Relaxed surfaces of ZrTaC2 (Fd-3m)

Miller indices refer to the conventional cell with roughly a = 9.2 Å. A slab's termination, or an adsorbate's site, needn't be the most stable one. Unless it was free, the lattice is the bulk crystal's, which may come from another functional.

A (100) slab (24 C, 12 Ta and 12 Zr atoms), relaxed in r2SCAN:
48
Lattice="6.4732 0 0 0 6.4732 0 0 0 26.5318" pbc="T T F"
C 0.082 0 7.514
C 3.154 0 7.514
Zr 4.855 1.621 7.591
C 0.078 3.237 7.569
C 3.159 3.237 7.569
Zr 4.855 4.852 7.591
Ta 1.618 1.621 7.721
Ta 1.618 4.852 7.721
C 1.618 1.675 9.778
C 4.855 1.678 9.838
C 1.618 4.798 9.778
C 4.855 4.796 9.838
Zr 3.261 0 9.88
Zr 6.449 0 9.88
Ta 3.273 3.237 9.868
Ta 6.437 3.237 9.868
Zr 1.618 1.618 12.123
Ta 4.855 1.617 12.123
C 3.296 3.237 12.079
C 6.413 3.237 12.079
Zr 1.618 4.855 12.123
Ta 4.855 4.857 12.123
C 3.296 0 12.177
C 6.414 0 12.177
Ta 3.238 0 14.409
Ta 6.471 0 14.409
C 4.855 1.559 14.355
Zr 0 3.237 14.409
Zr 3.237 3.237 14.409
C 4.855 4.914 14.355
C 1.618 1.558 14.452
C 1.618 4.915 14.452
C 0.059 0 16.694
C 3.177 0 16.694
Ta 1.618 1.582 16.664
Zr 4.855 1.594 16.652
Ta 1.618 4.891 16.664
Zr 4.855 4.879 16.652
C 0.057 3.237 16.754
C 3.18 3.237 16.754
Ta 0.003 3.237 18.811
Ta 3.233 3.237 18.811
Zr 0.003 0 18.941
Zr 3.234 0 18.941
C 1.618 1.696 18.963
C 4.855 1.701 19.018
C 1.618 4.777 18.963
C 4.855 4.772 19.018
